Relaxed structures from a DFT study of interstitial V in Al3V (I4/mmm)

They can include metastable forms and reference structures, such as a clean host or a free molecule. Learned potentials proposed many of the starting structures, and made any amorphous part.

A periodic cell (Al81V28), relaxed in r2SCAN:
109
Lattice="0 -11.2342 0 -11.2342 0 0 5.6171 -5.6171 -12.3617" pbc="T T T"
V -5.616 -16.827 -12.35
Al -3.735 -14.966 -12.354
V -1.859 -13.112 -12.352
V 1.9 -13.108 -12.35
Al 3.76 -11.227 -12.354
V -5.62 -9.352 -12.352
V -1.869 -16.832 -12.344
Al 3.768 -14.959 -12.339
V -5.605 -13.097 -12.343
Al 0.021 -11.27 -12.298
Al -3.745 -11.238 -12.339
V -1.881 -9.374 -12.315
V 1.894 -9.362 -12.344
Al -3.777 -7.471 -12.298
Al -5.6 -14.959 -10.291
Al -1.85 -14.969 -10.312
Al 1.894 -14.965 -10.301
Al -3.726 -13.097 -10.307
Al 0.036 -13.107 -10.301
Al 3.768 -13.092 -10.291
Al -5.604 -11.219 -10.307
Al -1.851 -11.22 -10.301
Al 1.898 -11.22 -10.29
Al -3.727 -9.344 -10.301
Al 0.026 -9.344 -10.296
Al 3.758 -9.343 -10.312
Al -5.614 -7.457 -10.301
Al -1.852 -7.467 -10.296
Al 1.889 -7.471 -10.311
Al -3.728 -5.594 -10.29
Al 0.022 -5.604 -10.311
Al 3.762 -5.598 -10.301
V -3.709 -14.965 -8.258
V 0.038 -14.97 -8.252
Al -1.801 -13.092 -8.305
V -7.472 -11.201 -8.258
V -3.697 -11.189 -8.287
V 0.042 -11.211 -8.25
Al -5.599 -9.293 -8.305
Al -1.833 -9.325 -8.264
V -7.478 -7.455 -8.252
V -3.719 -7.451 -8.25
V 0.027 -7.466 -8.26
Al 1.888 -5.604 -8.264
V -7.465 -14.958 -8.221
Al -5.595 -13.088 -8.224
Al 1.902 -13.086 -8.238
Al 1.896 -9.336 -8.249
Al -5.593 -5.591 -8.238
Al -1.843 -5.597 -8.249
Al -3.567 -13.076 -6.385
Al -5.584 -11.059 -6.385
Al 0.017 -13.084 -6.185
Al -1.803 -11.174 -6.223
Al 1.906 -11.225 -6.174
Al -7.491 -9.321 -6.193
Al -3.682 -9.295 -6.223
Al 0.044 -9.33 -6.195
Al -5.591 -7.476 -6.185
Al 1.881 -7.473 -6.193
Al -1.837 -7.448 -6.195
Al -7.479 -5.637 -6.226
Al -3.732 -5.587 -6.174
Al 0.02 -5.612 -6.193
Al -1.828 -3.749 -6.193
Al 1.856 -3.737 -6.226
Al -7.455 -13.092 -6.148
Al -5.6 -3.713 -6.148
V -5.066 -12.559 -4.536
Al -7.744 -4.002 -4.179
V -1.84 -13.063 -4.14
Al -7.436 -11.252 -4.12
Al 0.04 -11.211 -4.122
Al -3.452 -10.944 -4.062
V -9.333 -9.355 -4.12
V -5.57 -9.332 -4.14
V -1.76 -9.253 -4.127
Al -7.476 -7.494 -4.119
Al -3.719 -7.452 -4.122
Al 0.02 -7.473 -4.12
V 1.799 -5.693 -4.114
V -5.625 -5.614 -4.101
V -1.862 -5.591 -4.12
Al -3.759 -3.694 -4.12
Al -0.001 -3.735 -4.119
V -9.355 -1.883 -4.101
V -6.129 -2.388 -3.705
Al -5.595 -11.233 -2.092
Al -7.463 -9.359 -2.067
Al -5.604 -7.47 -2.055
Al -1.867 -3.721 -2.067
Al -3.74 -1.853 -2.092
Al 0.022 -1.862 -2.055
Al -9.367 -11.197 -2.047
Al -1.817 -11.209 -2.015
Al -3.717 -9.309 -2.015
Al 0.019 -9.334 -2.048
Al -9.358 -7.497 -2.046
Al -1.841 -7.473 -2.048
Al -7.513 -5.651 -2.018
Al -3.704 -5.625 -2.047
Al -0.005 -5.616 -2.046
Al -9.393 -3.772 -2.018
Al -5.611 -3.887 -1.855
Al -7.628 -1.87 -1.855
V -3.73 -11.222 -0.02
Al -5.602 -9.355 -0.003
Al -5.6 -1.858 -0.017
Al -1.863 -1.86 -0.003

A periodic cell (Al81V28), relaxed in r2SCAN:
109
Lattice="0 -11.2342 0 -11.2342 0 0 5.6171 -5.6171 -12.3617" pbc="T T T"
Al -3.746 -14.983 -12.358
Al -0.004 -14.977 -12.356
Al 3.742 -14.979 -12.357
V -5.617 -13.104 -12.358
Al -3.746 -11.23 -12.358
Al -0.002 -11.235 -12.36
Al 3.741 -11.233 -12.357
Al -0.007 -7.49 -12.358
Al 3.746 -7.49 -12.358
V 1.867 -5.619 -12.358
Al -5.623 -14.987 -10.316
Al -1.874 -14.996 -10.315
Al 1.871 -14.974 -10.313
Al -3.759 -13.118 -10.318
Al 0.005 -13.114 -10.321
Al 3.737 -13.108 -10.313
Al -5.622 -11.238 -10.307
Al -1.876 -11.242 -10.328
Al 1.877 -11.241 -10.321
Al -3.754 -9.358 -10.319
Al 0.005 -9.361 -10.328
Al 3.76 -9.363 -10.316
Al -5.615 -7.49 -10.306
Al -1.878 -7.483 -10.319
Al 1.882 -7.478 -10.318
Al -3.746 -5.621 -10.306
Al 0.002 -5.614 -10.307
Al 3.75 -5.614 -10.316
Al -5.659 -13.125 -8.292
Al -1.88 -13.139 -8.329
V -3.773 -11.272 -8.26
V 0.027 -11.262 -8.329
Al 1.904 -9.356 -8.331
Al -1.892 -9.345 -8.341
V -7.454 -7.468 -8.262
V -3.751 -7.486 -8.258
V 0.036 -7.464 -8.26
Al -5.609 -5.627 -8.273
Al 1.889 -5.578 -8.292
V -3.769 -3.783 -8.262
V 3.739 -14.975 -8.25
Al 1.874 -13.111 -8.238
V 3.743 -11.227 -8.243
Al -5.607 -9.369 -8.229
Al -1.867 -5.63 -8.229
V -0.01 -3.745 -8.243
Al -4.025 -13.436 -6.191
Al -7.513 -13.078 -6.181
Al -0.06 -13.014 -6.179
Al -5.581 -11.245 -6.165
Al 1.778 -11.177 -6.179
V -0.915 -10.323 -6.209
Al -7.502 -9.376 -6.19
Al -3.673 -9.392 -6.187
Al -1.844 -7.564 -6.187
Al -5.61 -7.506 -6.179
Al 2.198 -7.211 -6.191
Al 0.008 -5.655 -6.165
Al -3.731 -5.626 -6.179
Al -7.409 -5.52 -6.179
Al -5.717 -3.828 -6.179
Al -1.86 -3.735 -6.19
Al 1.841 -3.723 -6.181
Al -2.511 -11.771 -6.136
Al 0.537 -8.731 -6.139
Al -7.504 -11.229 -4.132
V -5.62 -9.367 -4.115
V -9.339 -9.318 -4.101
V -1.891 -9.346 -4.063
Al -7.45 -7.471 -4.06
Al -3.75 -7.487 -4.12
V -9.339 -5.585 -4.105
V -5.618 -5.619 -4.111
V -1.87 -5.617 -4.115
Al -3.766 -3.787 -4.06
Al -7.505 -3.732 -4.086
Al -0.007 -3.732 -4.132
V -9.361 -1.875 -4.1
V -5.652 -1.897 -4.105
V -1.919 -1.897 -4.101
Al 0.015 -11.252 -4.025
Al -3.804 -11.233 -3.959
Al -0.003 -7.433 -3.962
Al -7.49 -9.356 -2.051
Al -9.363 -3.74 -2.054
Al -1.88 -3.747 -2.051
Al -7.497 -1.873 -2.054
Al -9.357 -11.238 -2.043
Al -5.648 -11.233 -2.03
Al -1.877 -11.237 -2.03
Al 0 -9.359 -2.03
Al -3.754 -9.349 -2.033
Al -9.347 -7.476 -2.034
Al -5.615 -7.487 -2.045
Al -1.887 -7.482 -2.033
Al -7.489 -5.607 -2.044
Al -3.75 -5.622 -2.045
Al -0.003 -5.589 -2.031
Al -5.63 -3.748 -2.044
Al -3.76 -1.89 -2.034
Al 0.002 -1.88 -2.043
V -7.496 -7.492 -0.003
V -3.746 -7.491 -0.001
V -7.494 -3.743 -0.001
V -3.745 -3.741 -0.003
V -0.003 -3.745 0.001
Al -9.364 -1.872 0
V -7.491 0.001 0.001
V -0.001 -0.001 0.001

A periodic cell (Al81V28), relaxed in r2SCAN:
109
Lattice="0 -11.2342 0 -11.2342 0 0 5.6171 -5.6171 -12.3617" pbc="T T T"
Al -3.746 -14.97 -12.36
Al 3.749 -11.231 -12.36
V -5.618 -13.103 -12.342
Al -3.748 -11.233 -12.346
Al -1.719 -11.221 -10.507
Al -3.737 -9.204 -10.507
Al -5.631 -15.016 -10.347
Al -1.885 -14.966 -10.295
Al 1.867 -14.991 -10.315
Al -3.753 -13.092 -10.27
Al 0.019 -13.129 -10.315
Al 3.703 -13.116 -10.347
Al -5.608 -11.238 -10.27
Al 1.864 -11.229 -10.307
Al 3.753 -9.37 -10.295
Al 0.045 -9.319 -10.344
Al -5.644 -7.466 -10.315
Al 1.891 -7.475 -10.316
Al -1.834 -7.44 -10.344
Al -3.744 -5.621 -10.307
Al 0.01 -5.593 -10.316
Al 3.728 -5.618 -10.315
V -3.219 -10.704 -8.658
Al -5.896 -13.381 -8.301
V 0.008 -11.208 -8.262
V -3.723 -7.477 -8.262
V -0.015 -14.97 -8.242
Al -1.912 -13.074 -8.242
Al 1.846 -13.114 -8.24
V 3.726 -11.262 -8.222
Al -5.589 -9.397 -8.242
Al 1.888 -9.356 -8.244
Al -1.604 -9.089 -8.183
V -7.486 -7.5 -8.242
V 0.087 -7.398 -8.248
Al -5.629 -5.639 -8.24
Al -1.872 -5.597 -8.244
Al 1.867 -5.618 -8.242
V -3.778 -3.759 -8.222
V 3.646 -3.838 -8.235
V -4.282 -11.767 -7.826
Al -0.02 -13.101 -6.189
Al -1.893 -11.233 -6.214
Al 1.87 -11.242 -6.177
Al -3.748 -9.378 -6.214
Al -7.52 -9.342 -6.169
Al -5.616 -7.504 -6.189
Al 1.867 -7.479 -6.169
Al -7.511 -5.643 -6.167
Al -3.757 -5.615 -6.177
Al 0.006 -5.618 -6.169
Al -1.857 -3.77 -6.169
Al 1.842 -3.762 -6.167
Al -7.545 -13.151 -6.139
Al 0.03 -9.354 -6.137
Al -1.869 -7.454 -6.137
Al -5.666 -3.796 -6.139
Al -3.764 -13.266 -5.977
Al -5.781 -11.249 -5.977
Al -7.548 -11.233 -4.058
Al -3.753 -11.238 -4.138
Al -0.015 -11.24 -4.124
V -5.639 -9.36 -4.104
V -1.883 -9.367 -4.142
V 1.849 -9.355 -4.11
Al -7.505 -7.494 -4.114
Al -3.755 -7.5 -4.124
Al -0.002 -7.487 -4.099
V -5.629 -5.64 -4.112
V -1.87 -5.636 -4.11
V 1.86 -5.625 -4.102
Al -7.515 -3.766 -4.099
Al -3.749 -3.798 -4.058
Al -0.01 -3.755 -4.114
V -5.651 -1.902 -4.075
V -1.875 -1.89 -4.104
V 1.844 -1.88 -4.112
Al -9.384 -11.219 -2.061
Al -5.622 -11.229 -2.056
Al -1.881 -11.233 -2.071
Al -7.498 -9.356 -2.05
Al -3.748 -9.366 -2.071
Al -0.008 -9.361 -2.061
Al -9.37 -7.487 -2.051
Al -5.62 -7.497 -2.072
Al -1.876 -7.493 -2.061
Al -7.496 -5.625 -2.067
Al -3.734 -5.635 -2.061
Al -0.002 -5.62 -2.051
Al -9.374 -3.747 -2.067
Al -5.621 -3.748 -2.061
Al -1.872 -3.748 -2.05
Al -7.497 -1.872 -2.061
Al -3.744 -1.872 -2.056
Al -0.012 -1.871 -2.072
Al -5.57 -5.62 -0.065
Al -9.369 -1.821 -0.065
V -7.489 -11.213 -0.01
V -3.743 -11.228 -0.02
V -0.014 -11.217 -0.012
Al -5.613 -9.359 -0.009
Al -1.882 -9.367 -0.023
V -7.479 -7.493 -0.018
V -3.732 -7.499 -0.012
V -7.467 -3.717 -0.047
V -3.728 -3.739 -0.01
V -0.008 -3.729 -0.018
Al -5.603 -1.853 -0.024
Al -1.874 -1.864 -0.009

A periodic cell (Al81V28), relaxed in r2SCAN:
109
Lattice="0 -11.2342 0 -11.2342 0 0 5.6171 -5.6171 -12.3617" pbc="T T T"
Al 0.001 -14.967 -12.353
Al -3.738 -11.227 -12.353
V -1.871 -13.099 -12.336
Al -0.001 -11.229 -12.34
Al 2.028 -11.218 -10.501
Al 0.01 -9.201 -10.501
Al -5.62 -14.988 -10.309
Al -1.884 -15.013 -10.341
Al 1.862 -14.963 -10.289
Al -3.784 -13.113 -10.341
Al -0.006 -13.089 -10.264
Al 3.766 -13.125 -10.309
Al -5.624 -11.225 -10.3
Al -1.861 -11.234 -10.264
Al -3.734 -9.366 -10.289
Al 3.792 -9.316 -10.338
Al -5.596 -7.471 -10.31
Al -1.897 -7.462 -10.309
Al 1.913 -7.437 -10.338
Al -3.759 -5.614 -10.309
Al 0.003 -5.618 -10.3
Al 3.757 -5.59 -10.31
V 0.528 -10.7 -8.652
Al -2.149 -13.377 -8.294
V -7.48 -11.204 -8.256
V 0.024 -7.474 -8.256
V 3.732 -14.967 -8.236
Al -5.641 -13.111 -8.234
Al 1.835 -13.07 -8.236
V -3.761 -11.259 -8.216
Al -5.6 -9.353 -8.237
Al -1.842 -9.393 -8.236
Al 2.142 -9.086 -8.177
V -3.739 -7.497 -8.236
V -7.4 -7.394 -8.242
Al -5.621 -5.615 -8.236
Al -1.882 -5.636 -8.234
Al 1.875 -5.594 -8.237
V -3.841 -3.835 -8.229
V -0.031 -3.756 -8.216
V -0.535 -11.763 -7.82
Al -7.507 -13.097 -6.182
Al -5.617 -11.238 -6.171
Al 1.854 -11.229 -6.208
Al -0.001 -9.374 -6.208
Al -3.773 -9.338 -6.163
Al -5.621 -7.476 -6.163
Al -1.869 -7.501 -6.182
Al -7.482 -5.615 -6.163
Al -3.764 -5.639 -6.161
Al -0.01 -5.612 -6.171
Al -5.645 -3.758 -6.161
Al 1.89 -3.767 -6.163
Al -3.799 -13.148 -6.133
Al -7.457 -9.351 -6.131
Al 1.877 -7.451 -6.131
Al -1.919 -3.793 -6.133
Al -0.017 -13.263 -5.971
Al -2.035 -11.245 -5.971
Al -7.503 -11.236 -4.118
Al -3.8 -11.23 -4.051
Al -0.006 -11.234 -4.132
V -5.639 -9.351 -4.104
V -1.892 -9.357 -4.098
V 1.864 -9.364 -4.135
Al -7.489 -7.483 -4.093
Al -3.758 -7.491 -4.107
Al -0.008 -7.497 -4.118
V -9.357 -5.633 -4.104
V -5.628 -5.622 -4.096
V -1.882 -5.637 -4.106
Al -7.497 -3.752 -4.107
Al -3.768 -3.763 -4.093
Al -0.002 -3.795 -4.051
V -9.363 -1.886 -4.098
V -5.643 -1.876 -4.106
V -1.904 -1.899 -4.069
Al -9.369 -11.229 -2.065
Al -5.637 -11.215 -2.055
Al -7.495 -9.357 -2.055
Al -0.001 -9.363 -2.065
Al -9.363 -7.489 -2.055
Al -1.873 -7.493 -2.066
Al -3.749 -5.621 -2.06
Al 0.013 -5.631 -2.055
Al -5.627 -3.744 -2.06
Al -1.874 -3.744 -2.055
Al -7.499 -1.867 -2.066
Al -3.75 -1.868 -2.055
Al -1.875 -11.225 -2.05
Al -3.751 -9.353 -2.044
Al -5.623 -7.484 -2.045
Al -7.489 -5.617 -2.045
Al -9.359 -3.745 -2.044
Al 0.003 -1.869 -2.05
Al -1.824 -5.616 -0.058
Al -5.622 -1.818 -0.058
V -7.501 -11.213 -0.006
V -3.742 -11.209 -0.004
V 0.004 -11.225 -0.013
Al -9.369 -9.363 -0.017
Al -1.866 -9.355 -0.002
V -11.219 -7.495 -0.006
V -3.732 -7.489 -0.012
V -11.215 -3.736 -0.004
V -7.495 -3.726 -0.012
V -3.72 -3.714 -0.041
Al -9.361 -1.86 -0.002
Al -1.856 -1.85 -0.017

A periodic cell (Al81V28), relaxed in r2SCAN:
109
Lattice="0 -11.2342 0 -11.2342 0 0 5.6171 -5.6171 -12.3617" pbc="T T T"
Al -3.738 -11.236 -12.354
Al 0.001 -7.497 -12.354
Al -0.001 -11.234 -12.34
V -1.871 -9.364 -12.337
Al 0.01 -13.263 -10.502
Al 2.028 -11.245 -10.502
Al -5.596 -14.992 -10.311
Al -1.897 -15.002 -10.309
Al 1.913 -15.027 -10.339
Al -3.734 -13.097 -10.289
Al 3.791 -13.148 -10.339
Al -5.623 -11.238 -10.301
Al -1.86 -11.229 -10.264
Al -3.784 -9.351 -10.341
Al -0.006 -9.375 -10.264
Al 3.766 -9.338 -10.309
Al -5.62 -7.476 -10.309
Al -1.884 -7.451 -10.341
Al 1.862 -7.501 -10.289
Al -3.759 -5.615 -10.309
Al 0.003 -5.612 -10.301
Al 3.757 -5.639 -10.311
V 0.529 -11.764 -8.652
V -7.48 -11.259 -8.256
Al -2.148 -9.087 -8.295
V 0.024 -3.755 -8.256
V -3.738 -14.967 -8.236
Al 2.143 -13.378 -8.177
Al -5.6 -13.111 -8.238
Al -1.842 -13.07 -8.236
V -3.761 -11.205 -8.216
Al -5.641 -9.353 -8.235
Al 1.835 -9.393 -8.236
V -0.03 -7.474 -8.216
V 3.732 -7.497 -8.236
V -3.841 -7.395 -8.23
Al -5.62 -5.615 -8.236
Al -1.882 -5.594 -8.235
Al 1.876 -5.635 -8.238
V -7.4 -3.836 -8.242
V -0.534 -10.701 -7.82
Al -3.773 -13.126 -6.163
Al -0.001 -13.089 -6.208
Al -5.617 -11.226 -6.171
Al 1.854 -11.234 -6.208
Al -7.507 -9.366 -6.183
Al -5.645 -7.472 -6.162
Al 1.89 -7.462 -6.163
Al -7.481 -5.615 -6.163
Al -3.764 -5.59 -6.162
Al -0.009 -5.618 -6.171
Al -5.62 -3.754 -6.163
Al -1.869 -3.729 -6.183
Al -7.457 -13.113 -6.131
Al -3.798 -9.316 -6.134
Al -1.919 -7.437 -6.134
Al 1.878 -3.779 -6.131
Al -2.034 -11.219 -5.971
Al -0.017 -9.201 -5.971
V 1.864 -13.1 -4.136
Al -7.502 -11.228 -4.118
Al -3.8 -11.234 -4.052
Al -0.006 -11.23 -4.133
V -5.643 -9.353 -4.106
V -9.362 -9.343 -4.098
V -1.904 -9.331 -4.069
Al -7.497 -7.478 -4.108
Al -3.768 -7.467 -4.093
Al -0.002 -7.435 -4.052
V -9.357 -5.597 -4.104
V -5.627 -5.608 -4.097
V -1.882 -5.592 -4.106
Al -7.489 -3.746 -4.093
Al -3.757 -3.739 -4.108
Al -0.007 -3.733 -4.118
V -5.638 -1.878 -4.104
V -1.892 -1.873 -4.098
Al -9.368 -11.234 -2.066
Al -5.637 -11.249 -2.055
Al -7.499 -9.362 -2.066
Al -3.75 -9.362 -2.055
Al -5.627 -7.486 -2.061
Al -1.874 -7.485 -2.055
Al -3.749 -5.608 -2.061
Al 0.013 -5.598 -2.055
Al -9.363 -3.74 -2.055
Al -1.873 -3.736 -2.066
Al -7.495 -1.873 -2.055
Al -0.001 -1.867 -2.066
Al -1.874 -11.239 -2.05
Al 0.003 -9.361 -2.05
Al -9.359 -7.485 -2.045
Al -7.489 -5.613 -2.045
Al -5.623 -3.746 -2.045
Al -3.751 -1.877 -2.045
Al -5.622 -9.412 -0.059
Al -1.823 -5.613 -0.059
V 0.004 -11.239 -0.014
Al -9.361 -9.369 -0.003
Al -1.855 -9.38 -0.018
V -11.215 -7.494 -0.004
V -7.495 -7.504 -0.013
V -3.72 -7.516 -0.042
V -11.219 -3.734 -0.007
V -3.732 -3.74 -0.012
Al -9.369 -1.867 -0.018
Al -1.866 -1.874 -0.003
V -7.501 -0.016 -0.007
V -3.741 -0.02 -0.004

A periodic cell (Al81V28), relaxed in r2SCAN:
109
Lattice="0 -11.2342 0 -11.2342 0 0 5.6171 -5.6171 -12.3617" pbc="T T T"
V -1.873 -13.115 -12.354
Al -3.754 -11.254 -12.357
V 1.845 -9.396 -12.354
V 5.605 -9.4 -12.356
Al -0.015 -7.515 -12.357
V -1.869 -5.64 -12.356
Al -3.711 -14.993 -12.301
V -5.619 -13.12 -12.348
Al -0.023 -11.247 -12.342
V -1.884 -9.385 -12.346
Al 3.724 -7.558 -12.301
Al -3.743 -7.526 -12.342
V -5.607 -5.662 -12.319
V 1.851 -5.65 -12.348
Al -5.637 -14.989 -10.299
Al -1.875 -14.979 -10.305
Al 1.857 -14.993 -10.315
Al -3.761 -13.116 -10.294
Al -0.017 -13.12 -10.305
Al 3.724 -13.126 -10.315
Al -5.639 -11.257 -10.316
Al 1.851 -11.253 -10.305
Al -1.889 -11.247 -10.295
Al -3.762 -9.384 -10.31
Al -0.022 -9.38 -10.295
Al 3.709 -9.395 -10.305
Al -5.638 -7.507 -10.305
Al -1.885 -7.507 -10.31
Al 1.847 -7.508 -10.294
Al -3.762 -5.631 -10.305
Al -0.012 -5.631 -10.316
Al 3.719 -5.632 -10.3
V -3.77 -14.973 -8.254
V -0.011 -14.977 -8.256
Al -5.645 -13.119 -8.252
Al 1.857 -13.126 -8.267
V -3.78 -11.253 -8.262
V 3.708 -11.258 -8.256
Al -5.688 -9.38 -8.308
V -3.792 -7.477 -8.291
V -0.016 -7.489 -8.262
V 3.703 -7.499 -8.254
Al -5.656 -5.613 -8.267
Al -1.89 -5.581 -8.308
Al 1.85 -5.624 -8.252
V 3.719 -3.754 -8.264
Al -1.896 -13.113 -8.242
V -0.023 -11.246 -8.224
Al -1.894 -9.376 -8.227
Al 1.844 -9.374 -8.242
Al -3.922 -9.364 -6.389
Al -1.905 -7.347 -6.389
Al -0.01 -13.159 -6.229
Al -7.509 -13.134 -6.197
Al -3.757 -13.109 -6.177
Al -5.661 -11.271 -6.197
Al 1.889 -11.259 -6.229
Al -1.889 -11.235 -6.152
Al -7.505 -9.372 -6.189
Al -0.034 -9.381 -6.152
Al -5.686 -7.462 -6.226
Al 1.84 -7.513 -6.177
Al -7.533 -5.618 -6.199
Al -3.807 -5.583 -6.226
Al 0.002 -5.609 -6.197
Al -1.898 -3.764 -6.189
Al 1.865 -3.761 -6.197
Al -5.652 -3.736 -6.199
V -2.423 -8.847 -4.539
Al 0.255 -11.524 -4.183
Al -7.488 -11.257 -4.122
Al -3.73 -11.216 -4.124
V -9.367 -9.405 -4.104
V -5.65 -9.351 -4.144
Al -7.529 -7.499 -4.126
Al -0.053 -7.54 -4.124
Al -4.037 -7.232 -4.065
V -1.919 -5.619 -4.144
V 1.844 -5.643 -4.124
V -5.729 -5.541 -4.13
Al -7.508 -3.761 -4.124
Al -0.012 -3.782 -4.122
Al -3.77 -3.74 -4.126
V -9.288 -1.981 -4.118
V -5.626 -1.879 -4.124
V -1.864 -1.902 -4.104
V -1.359 -9.91 -3.708
Al -5.622 -11.243 -2.071
Al -7.511 -9.384 -2.059
Al -3.748 -9.376 -2.096
Al -9.356 -7.484 -2.051
Al -1.894 -7.521 -2.096
Al -7.508 -5.622 -2.051
Al -0.026 -5.647 -2.071
Al -5.647 -3.761 -2.051
Al -1.885 -3.758 -2.059
Al -3.785 -1.913 -2.051
Al -9.331 -11.294 -2.021
Al -5.672 -7.497 -2.019
Al -3.772 -5.597 -2.019
Al -9.365 -3.786 -2.05
Al -7.484 -1.904 -2.05
Al 0.025 -1.939 -2.022
Al -1.878 -11.409 -1.859
Al 0.14 -9.392 -1.859
Al -5.626 -9.382 -0.006
Al -1.889 -9.38 -0.02
V -3.759 -7.51 -0.024
Al -1.887 -5.643 -0.006

A periodic cell (Al81V28), relaxed in r2SCAN:
109
Lattice="0 -11.2342 0 -11.2342 0 0 5.6171 -5.6171 -12.3617" pbc="T T T"
Al -3.777 -14.998 -12.359
V 1.863 -13.122 -12.354
V -1.901 -9.358 -12.354
Al 3.736 -7.485 -12.359
V 5.598 -5.623 -12.355
Al 3.728 -14.988 -12.344
V 5.582 -13.112 -12.346
Al -0.015 -11.236 -12.32
Al 3.723 -11.238 -12.334
V 1.855 -9.366 -12.316
V 5.586 -9.353 -12.348
Al -3.767 -7.492 -12.344
Al -0.017 -7.498 -12.334
V -1.891 -5.639 -12.346
V 1.868 -5.635 -12.348
Al -0.026 -13.264 -10.481
Al -2.043 -11.247 -10.481
Al -5.654 -14.994 -10.29
Al -1.928 -15.028 -10.318
Al 1.881 -15.003 -10.289
Al -3.807 -13.149 -10.318
Al 3.719 -13.099 -10.269
Al -5.627 -11.24 -10.281
Al 3.768 -9.352 -10.321
Al -3.782 -9.34 -10.289
Al -5.63 -7.477 -10.289
Al -1.878 -7.503 -10.269
Al 1.869 -7.453 -10.321
Al -3.773 -5.641 -10.29
Al -0.019 -5.613 -10.281
Al 3.744 -5.617 -10.289
Al 1.845 -11.231 -10.244
Al -0.01 -9.376 -10.244
V -0.544 -11.765 -8.632
Al 2.133 -9.088 -8.275
Al -2.158 -13.379 -8.157
Al -5.65 -13.112 -8.218
Al 1.826 -13.072 -8.216
V -3.77 -11.261 -8.236
V -7.488 -11.206 -8.196
Al -5.609 -9.354 -8.214
Al -1.851 -9.395 -8.216
V -3.748 -7.498 -8.216
V 0.015 -7.475 -8.196
V -7.409 -7.396 -8.209
Al -5.629 -5.616 -8.216
Al -1.891 -5.637 -8.218
Al 1.867 -5.595 -8.214
V -3.85 -3.837 -8.222
V -0.04 -3.757 -8.236
V 3.723 -3.734 -8.216
V 0.519 -10.702 -7.8
Al -0.015 -13.091 -6.188
Al -5.632 -11.227 -6.151
Al -1.87 -11.236 -6.188
Al -3.743 -9.368 -6.163
Al -0.006 -5.619 -6.151
Al 1.853 -3.73 -6.163
Al -7.477 -13.127 -6.143
Al -3.793 -13.114 -6.111
Al -7.452 -9.317 -6.114
Al -5.605 -7.473 -6.141
Al -1.906 -7.464 -6.143
Al 1.904 -7.438 -6.113
Al -7.486 -5.592 -6.141
Al -3.768 -5.616 -6.143
Al -5.629 -3.755 -6.143
Al -1.893 -3.78 -6.111
Al 2.019 -11.22 -5.951
Al 0.002 -9.202 -5.951
V -1.88 -13.101 -4.115
Al -3.747 -11.229 -4.098
Al -0.01 -11.231 -4.112
V -5.607 -9.354 -4.086
V -1.887 -9.344 -4.078
Al -7.482 -7.468 -4.073
Al -3.753 -7.479 -4.088
V -9.368 -5.594 -4.086
V -5.622 -5.609 -4.076
V -1.893 -5.598 -4.084
Al -7.492 -3.74 -4.088
Al -3.761 -3.748 -4.073
Al -0.008 -3.734 -4.098
V -9.358 -1.874 -4.078
V -5.611 -1.88 -4.084
Al -7.449 -11.235 -4.032
V -9.346 -9.332 -4.049
Al -0.014 -7.436 -4.032
Al -9.375 -11.24 -2.03
Al -5.613 -11.25 -2.035
Al -1.881 -11.236 -2.045
Al -7.5 -9.363 -2.035
Al -3.751 -9.364 -2.046
Al -0.019 -9.362 -2.03
Al -9.376 -7.487 -2.035
Al -5.623 -7.487 -2.04
Al -1.891 -7.486 -2.024
Al -7.501 -5.61 -2.04
Al -3.76 -5.614 -2.025
Al -0.029 -5.6 -2.035
Al -9.377 -3.737 -2.046
Al -5.627 -3.747 -2.025
Al -1.887 -3.742 -2.035
Al -7.499 -1.878 -2.024
Al -3.755 -1.874 -2.035
Al -0.015 -1.868 -2.045
Al -5.628 -9.413 -0.038
V -7.53 -7.517 -0.021
Al -9.427 -5.614 -0.038
